Relaxed surfaces of CrIr3 (Pm-3m)

Miller indices refer to the conventional cell with roughly a = 3.8 Å. A slab's termination, or an adsorbate's site, needn't be the most stable one. Unless it was free, the lattice is the bulk crystal's, which may come from another functional.

A (111) slab (4 Cr and 12 Ir atoms, net moment 5.8 μB), relaxed in RPBE:
16
Lattice="5.4289 0 0 2.7145 4.7016 0 0 0 20.9691" pbc="T T F"
Cr 0 0 7.223
Ir 4.095 2.364 7.217
Ir 6.763 2.364 7.217
Ir 5.429 4.675 7.217
Cr 5.429 3.134 9.311
Ir 1.362 0.786 9.4
Ir 4.067 0.786 9.4
Ir 2.714 3.129 9.4
Ir 5.429 1.572 11.569
Ir 4.076 3.915 11.569
Ir 6.782 3.915 11.569
Cr 2.714 1.567 11.658
Cr 0 0 13.746
Ir 2.714 0.027 13.752
Ir 1.38 2.337 13.752
Ir 4.048 2.337 13.752

A (111) slab with H added as an adsorbate (4 Cr, 1 H and 12 Ir atoms, net moment 6.1 μB), relaxed in RPBE with the first 8 atoms held:
17
Lattice="5.4289 0 0 2.7145 4.7016 0 0 0 20.9691" pbc="T T F"
Cr 0 0 5.973
Ir 4.095 2.364 5.967
Ir 6.763 2.364 5.967
Ir 5.429 4.675 5.967
Ir 1.362 0.786 8.15
Ir 4.067 0.786 8.15
Ir 2.714 3.129 8.15
Cr 5.429 3.134 8.061
Ir 5.43 1.571 10.327
Ir 4.072 3.918 10.334
Ir 6.783 3.915 10.327
Cr 2.715 1.567 10.417
Ir 2.7 0.01 12.528
Ir 1.386 2.334 12.497
Ir 4.056 2.358 12.528
Cr 2.744 4.685 12.476
H 3.934 0.862 13.588

A (111) slab with H added as an adsorbate (4 Cr, 1 H and 12 Ir atoms, net moment 6.3 μB), relaxed in RPBE with the first 8 atoms held:
17
Lattice="5.4289 0 0 2.7145 4.7016 0 0 0 20.9691" pbc="T T F"
Cr 0 0 5.973
Ir 4.095 2.364 5.967
Ir 6.763 2.364 5.967
Ir 5.429 4.675 5.967
Ir 1.362 0.786 8.15
Ir 4.067 0.786 8.15
Ir 2.714 3.129 8.15
Cr 5.429 3.134 8.061
Ir 5.431 1.57 10.329
Ir 4.078 3.914 10.325
Ir 6.785 3.914 10.329
Cr 2.698 1.577 10.394
Ir 2.746 0.047 12.537
Cr 5.412 0.01 12.484
Ir 1.379 2.338 12.489
Ir 4.047 2.3 12.537
H 4.254 3.813 13.529

A (111) slab with H added as an adsorbate (4 Cr, 1 H and 12 Ir atoms, net moment 6.1 μB), relaxed in RPBE with the first 8 atoms held:
17
Lattice="5.4289 0 0 2.7145 4.7016 0 0 0 20.9691" pbc="T T F"
Cr 0 0 5.973
Ir 4.095 2.364 5.967
Ir 6.763 2.364 5.967
Ir 5.429 4.675 5.967
Ir 1.362 0.786 8.15
Ir 4.067 0.786 8.15
Ir 2.714 3.129 8.15
Cr 5.429 3.134 8.061
Ir 5.429 1.569 10.325
Ir 4.073 3.917 10.325
Ir 6.785 3.917 10.325
Cr 2.714 1.567 10.405
Cr 0 0 12.45
Ir 2.714 0.005 12.519
Ir 1.362 2.348 12.519
Ir 4.067 2.348 12.519
H 2.714 1.567 13.596

A (111) slab with OH added as an adsorbate (4 Cr, 1 H, 12 Ir and 1 O atoms, net moment 5.7 μB), relaxed in RPBE with the first 8 atoms held:
18
Lattice="5.4289 0 0 2.7145 4.7016 0 0 0 20.9691" pbc="T T F"
Cr 0 0 5.973
Ir 4.095 2.364 5.967
Ir 6.763 2.364 5.967
Ir 5.429 4.675 5.967
Ir 1.362 0.786 8.15
Ir 4.067 0.786 8.15
Ir 2.714 3.129 8.15
Cr 5.429 3.134 8.061
Ir 5.427 1.553 10.335
Ir 4.068 3.914 10.325
Ir 6.781 3.911 10.322
Cr 2.716 1.571 10.375
Ir 2.715 0.031 12.468
Ir 1.384 2.347 12.475
Ir 4.05 2.346 12.473
Cr 5.432 0.014 12.751
O 0.029 0.045 14.562
H 7.311 4.583 14.991

A (111) slab with OH added as an adsorbate (4 Cr, 1 H, 12 Ir and 1 O atoms, net moment 6 μB), relaxed in RPBE with the first 8 atoms held:
18
Lattice="5.4289 0 0 2.7145 4.7016 0 0 0 20.9691" pbc="T T F"
Cr 0 0 5.973
Ir 4.095 2.364 5.967
Ir 6.763 2.364 5.967
Ir 5.429 4.675 5.967
Ir 1.362 0.786 8.15
Ir 4.067 0.786 8.15
Ir 2.714 3.129 8.15
Cr 5.429 3.134 8.061
Ir 5.437 1.581 10.31
Ir 4.066 3.922 10.323
Cr 2.719 1.574 10.387
Ir 6.774 3.949 10.367
Ir 4.068 2.272 12.456
Ir 1.407 2.372 12.457
Ir 5.388 4.688 12.542
Cr 2.752 4.68 12.625
O 1.157 0.101 14.243
H 3.917 3.961 14.736
